Relaxed surfaces of SrSnO3 (Pnma)

Miller indices refer to the conventional cell with roughly a = 5.7 Å, b = 8.1 Å, c = 5.7 Å. A slab's termination, or an adsorbate's site, needn't be the most stable one. Unless it was free, the lattice is the bulk crystal's, which may come from another functional.

A (121) slab (36 O, 12 Sn and 12 Sr atoms), relaxed in r2SCAN with the first 22 atoms held:
60
Lattice="8.097 0 0 0.0117 11.444 0 0 0 23.675" pbc="T T F"
O 7.776 1.59 10.253
O 4.272 1.204 10.638
O 7.844 4.5 10.609
O 4.387 7.004 10.561
O 0.277 10.22 10.611
O 2.029 2.848 11.449
Sr 2.113 0.096 11.745
Sr 6.207 0.064 11.777
Sn 0.006 2.864 11.838
Sn 4.054 2.864 11.838
O 2.037 8.198 11.82
Sn 0.012 8.586 11.838
Sn 4.06 8.586 11.838
Sr 5.995 5.633 11.93
Sr 1.902 5.665 11.898
O 6.083 8.975 11.855
O 6.08 2.881 12.226
O 3.837 4.525 13.037
O 0.265 1.229 13.066
O 7.844 6.953 13.064
O 3.733 10.169 13.114
O 0.333 4.139 13.422
O 4.173 1.755 7.823
O 3.933 7.501 7.828
O 0.099 9.714 7.832
O 0.161 3.945 7.85
O 6.082 5.68 8.538
Sr 6.131 2.953 8.743
Sr 2.139 2.919 8.828
Sr 6.03 8.57 8.755
Sn 4.091 5.91 8.943
Sr 1.956 8.512 8.91
Sn 4.047 0.18 8.955
O 1.963 0.393 8.998
Sn 8.08 5.551 8.953
O 6.056 11.156 8.981
Sn 8.105 11.295 8.967
O 2.04 5.736 9.198
O 7.935 7.355 10.02
O 4.257 4.123 10.055
O 3.798 9.864 10.055
O 3.852 1.606 13.62
O 4.322 7.309 13.62
O 0.185 9.818 13.655
O 6.08 11.437 14.477
Sn 0.029 0.178 14.722
O 6.146 5.336 14.677
Sn 4.062 5.549 14.72
Sn 0.016 5.878 14.708
O 2.065 6.017 14.694
Sn 4.03 11.263 14.732
Sr 5.97 2.81 14.847
Sr 6.164 8.661 14.765
Sr 1.978 2.776 14.932
Sr 2.091 8.603 14.92
O 2.027 0.049 15.137
O 7.948 1.783 15.825
O 8.022 7.459 15.843
O 4.187 9.672 15.847
O 3.936 3.974 15.852

A (121) slab (36 O, 12 Sn and 12 Sr atoms), relaxed in r2SCAN with the first 36 atoms held:
60
Lattice="8.097 0 0 0.0117 11.444 0 0 0 23.675" pbc="T T F"
O 4.173 1.755 6.573
O 0.161 3.945 6.6
O 3.933 7.501 6.578
O 0.099 9.714 6.582
O 6.082 5.68 7.288
Sr 6.131 2.953 7.493
Sr 6.03 8.57 7.505
Sr 2.139 2.919 7.578
Sn 4.047 0.18 7.705
O 1.963 0.393 7.748
Sn 8.08 5.551 7.703
Sn 4.091 5.91 7.693
Sr 1.956 8.512 7.66
O 6.056 11.156 7.731
Sn 8.105 11.295 7.717
O 2.04 5.736 7.948
O 4.257 4.123 8.805
O 7.935 7.355 8.77
O 3.798 9.864 8.805
O 7.776 1.59 9.003
O 4.387 7.004 9.311
O 4.272 1.204 9.388
O 7.844 4.5 9.359
O 0.277 10.22 9.361
O 2.029 2.848 10.199
Sr 2.113 0.096 10.495
Sr 6.207 0.064 10.527
Sn 0.006 2.864 10.588
Sn 4.054 2.864 10.588
Sr 1.902 5.665 10.648
O 2.037 8.198 10.57
Sn 0.012 8.586 10.588
Sn 4.06 8.586 10.588
O 6.083 8.975 10.605
Sr 5.995 5.633 10.68
O 6.08 2.881 10.976
O 3.879 4.578 11.607
O 7.894 6.883 11.615
O 3.82 10.264 11.635
O 0.224 1.18 11.664
O 0.31 4.114 12.337
O 3.864 1.654 12.376
O 4.296 7.354 12.357
O 0.173 9.789 12.397
O 6.082 11.437 13.187
Sn 0.025 0.176 13.377
O 6.12 5.409 13.367
Sn 4.047 5.547 13.365
Sn 0.009 5.909 13.368
O 2.07 6.039 13.389
Sn 4.032 11.262 13.353
Sr 6.143 8.673 13.477
Sr 6.009 2.843 13.57
Sr 2.08 8.593 13.63
O 2.029 0.042 13.737
Sr 1.987 2.755 13.727
O 7.965 1.744 14.527
O 3.947 3.981 14.512
O 8.023 7.485 14.497
O 4.155 9.681 14.481

A (121) slab with H added as an adsorbate (1 H, 36 O, 12 Sn and 12 Sr atoms), relaxed in r2SCAN with the first 36 atoms held:
61
Lattice="8.097 0 0 0.0117 11.444 0 0 0 23.675" pbc="T T F"
O 4.173 1.755 6.573
O 0.161 3.945 6.6
O 3.933 7.501 6.578
O 0.099 9.714 6.582
O 6.082 5.68 7.288
Sr 6.131 2.953 7.493
Sr 6.03 8.57 7.505
Sr 2.139 2.919 7.578
Sn 4.047 0.18 7.705
O 1.963 0.393 7.748
Sn 8.08 5.551 7.703
Sn 4.091 5.91 7.693
Sr 1.956 8.512 7.66
O 6.056 11.156 7.731
Sn 8.105 11.295 7.717
O 2.04 5.736 7.948
O 4.257 4.123 8.805
O 7.935 7.355 8.77
O 3.798 9.864 8.805
O 7.776 1.59 9.003
O 4.387 7.004 9.311
O 4.272 1.204 9.388
O 7.844 4.5 9.359
O 0.277 10.22 9.361
O 2.029 2.848 10.199
Sr 2.113 0.096 10.495
Sr 6.207 0.064 10.527
Sn 0.006 2.864 10.588
Sn 4.054 2.864 10.588
Sr 1.902 5.665 10.648
O 2.037 8.198 10.57
Sn 0.012 8.586 10.588
Sn 4.06 8.586 10.588
O 6.083 8.975 10.605
Sr 5.995 5.633 10.68
O 6.08 2.881 10.976
O 3.887 4.593 11.616
O 7.883 6.891 11.639
O 0.225 1.181 11.713
O 3.771 10.179 11.813
O 3.809 1.667 12.305
O 0.288 4.122 12.329
O 0.171 9.796 12.322
O 4.276 7.369 12.376
O 6.069 11.345 13.318
O 6.116 5.434 13.396
Sn 4.046 5.556 13.377
Sn 8.101 5.9 13.384
O 2.06 6.009 13.403
Sr 6.204 8.654 13.376
Sn 4.016 11.354 13.42
Sn 0.031 0.182 13.452
Sr 2.032 8.572 13.476
Sr 6.019 2.875 13.571
Sr 1.978 2.813 13.703
O 2.037 11.361 13.896
O 7.98 1.824 14.528
O 3.954 3.982 14.521
O 8.035 7.517 14.47
O 4.156 9.537 14.633
H 4.121 9.779 15.565

A (121) slab with H added as an adsorbate (1 H, 36 O, 12 Sn and 12 Sr atoms), relaxed in r2SCAN with the first 36 atoms held:
61
Lattice="8.097 0 0 0.0117 11.444 0 0 0 23.675" pbc="T T F"
O 4.173 1.755 6.573
O 0.161 3.945 6.6
O 3.933 7.501 6.578
O 0.099 9.714 6.582
O 6.082 5.68 7.288
Sr 6.131 2.953 7.493
Sr 6.03 8.57 7.505
Sr 2.139 2.919 7.578
Sn 4.047 0.18 7.705
O 1.963 0.393 7.748
Sn 8.08 5.551 7.703
Sn 4.091 5.91 7.693
Sr 1.956 8.512 7.66
O 6.056 11.156 7.731
Sn 8.105 11.295 7.717
O 2.04 5.736 7.948
O 4.257 4.123 8.805
O 7.935 7.355 8.77
O 3.798 9.864 8.805
O 7.776 1.59 9.003
O 4.387 7.004 9.311
O 4.272 1.204 9.388
O 7.844 4.5 9.359
O 0.277 10.22 9.361
O 2.029 2.848 10.199
Sr 2.113 0.096 10.495
Sr 6.207 0.064 10.527
Sn 0.006 2.864 10.588
Sn 4.054 2.864 10.588
Sr 1.902 5.665 10.648
O 2.037 8.198 10.57
Sn 0.012 8.586 10.588
Sn 4.06 8.586 10.588
O 6.083 8.975 10.605
Sr 5.995 5.633 10.68
O 6.08 2.881 10.976
O 3.888 4.614 11.614
O 0.214 1.177 11.714
O 7.871 6.917 11.687
O 3.825 10.251 11.697
O 3.832 1.663 12.325
O 0.32 4.114 12.309
O 0.169 9.802 12.322
O 4.274 7.437 12.461
O 6.108 5.397 13.356
Sn 4.04 5.566 13.387
Sn 8.093 5.84 13.388
O 2.052 6.019 13.391
Sr 6.342 8.656 13.392
Sn 4.013 11.279 13.4
O 6.069 11.345 13.38
Sn 0.027 0.214 13.471
Sr 5.975 2.843 13.584
Sr 1.853 8.554 13.593
Sr 2.003 2.795 13.711
H 4.123 8.714 13.685
O 2.04 11.358 13.887
O 4.119 9.378 14.41
O 7.988 1.869 14.521
O 3.943 4 14.534
O 8.009 7.416 14.54

A (121) slab (36 O, 12 Sn and 12 Sr atoms), relaxed in HSE06+D4 with the first 36 atoms held:
60
Lattice="8.097 0 0 0.0117 11.444 0 0 0 23.675" pbc="T T F"
O 4.173 1.755 6.573
O 0.161 3.945 6.6
O 3.933 7.501 6.578
O 0.099 9.714 6.582
O 6.082 5.68 7.288
Sr 6.131 2.953 7.493
Sr 6.03 8.57 7.505
Sr 2.139 2.919 7.578
Sn 4.047 0.18 7.705
O 1.963 0.393 7.748
Sn 8.08 5.551 7.703
Sn 4.091 5.91 7.693
Sr 1.956 8.512 7.66
O 6.056 11.156 7.731
Sn 8.105 11.295 7.717
O 2.04 5.736 7.948
O 4.257 4.123 8.805
O 7.935 7.355 8.77
O 3.798 9.864 8.805
O 7.776 1.59 9.003
O 4.387 7.004 9.311
O 4.272 1.204 9.388
O 7.844 4.5 9.359
O 0.277 10.22 9.361
O 2.029 2.848 10.199
Sr 2.113 0.096 10.495
Sr 6.207 0.064 10.527
Sn 0.006 2.864 10.588
Sn 4.054 2.864 10.588
Sr 1.902 5.665 10.648
O 2.037 8.198 10.57
Sn 0.012 8.586 10.588
Sn 4.06 8.586 10.588
O 6.083 8.975 10.605
Sr 5.995 5.633 10.68
O 6.08 2.881 10.976
O 0.215 1.168 11.632
O 3.879 4.588 11.574
O 7.892 6.875 11.584
O 3.818 10.271 11.604
O 0.322 4.11 12.33
O 3.875 1.661 12.369
O 4.305 7.357 12.352
O 0.17 9.781 12.397
O 6.079 11.422 13.164
Sn 0.022 0.176 13.335
O 6.119 5.397 13.332
Sn 4.041 5.548 13.321
Sn 8.101 5.908 13.325
O 2.069 6.051 13.35
Sn 4.029 11.259 13.31
Sr 6.137 8.682 13.471
Sr 6.002 2.849 13.554
Sr 2.07 8.584 13.616
O 2.028 0.061 13.68
Sr 1.986 2.743 13.714
O 4.137 9.689 14.439
O 7.957 1.736 14.481
O 3.933 3.994 14.468
O 8.011 7.469 14.458

A (121) slab with H added as an adsorbate (1 H, 36 O, 12 Sn and 12 Sr atoms, net moment 1 μB), relaxed in HSE06+D4 with the first 36 atoms held:
61
Lattice="8.097 0 0 0.0117 11.444 0 0 0 23.675" pbc="T T F"
O 4.173 1.755 6.573
O 0.161 3.945 6.6
O 3.933 7.501 6.578
O 0.099 9.714 6.582
O 6.082 5.68 7.288
Sr 6.131 2.953 7.493
Sr 6.03 8.57 7.505
Sr 2.139 2.919 7.578
Sn 4.047 0.18 7.705
O 1.963 0.393 7.748
Sn 8.08 5.551 7.703
Sn 4.091 5.91 7.693
Sr 1.956 8.512 7.66
O 6.056 11.156 7.731
Sn 8.105 11.295 7.717
O 2.04 5.736 7.948
O 4.257 4.123 8.805
O 7.935 7.355 8.77
O 3.798 9.864 8.805
O 7.776 1.59 9.003
O 4.387 7.004 9.311
O 4.272 1.204 9.388
O 7.844 4.5 9.359
O 0.277 10.22 9.361
O 2.029 2.848 10.199
Sr 2.113 0.096 10.495
Sr 6.207 0.064 10.527
Sn 0.006 2.864 10.588
Sn 4.054 2.864 10.588
Sr 1.902 5.665 10.648
O 2.037 8.198 10.57
Sn 0.012 8.586 10.588
Sn 4.06 8.586 10.588
O 6.083 8.975 10.605
Sr 5.995 5.633 10.68
O 6.08 2.881 10.976
O 3.89 4.602 11.569
O 7.875 6.88 11.598
O 0.234 1.166 11.654
O 3.758 10.167 11.825
O 3.79 1.66 12.259
O 0.321 4.108 12.326
O 4.302 7.346 12.343
O 0.179 9.759 12.313
O 6.115 11.243 13.16
Sn 0.013 0.144 13.348
Sn 4.034 5.547 13.319
Sn 8.099 5.891 13.33
O 2.06 6.039 13.335
Sr 6.189 8.641 13.342
O 6.116 5.39 13.353
Sn 4.023 11.361 13.45
Sr 2.042 8.579 13.456
Sr 5.974 2.85 13.567
Sr 1.972 2.734 13.699
O 1.968 11.291 13.808
O 8.016 7.481 14.43
O 7.933 1.742 14.458
O 3.911 3.995 14.468
O 4.157 9.477 14.607
H 4.148 9.719 15.536
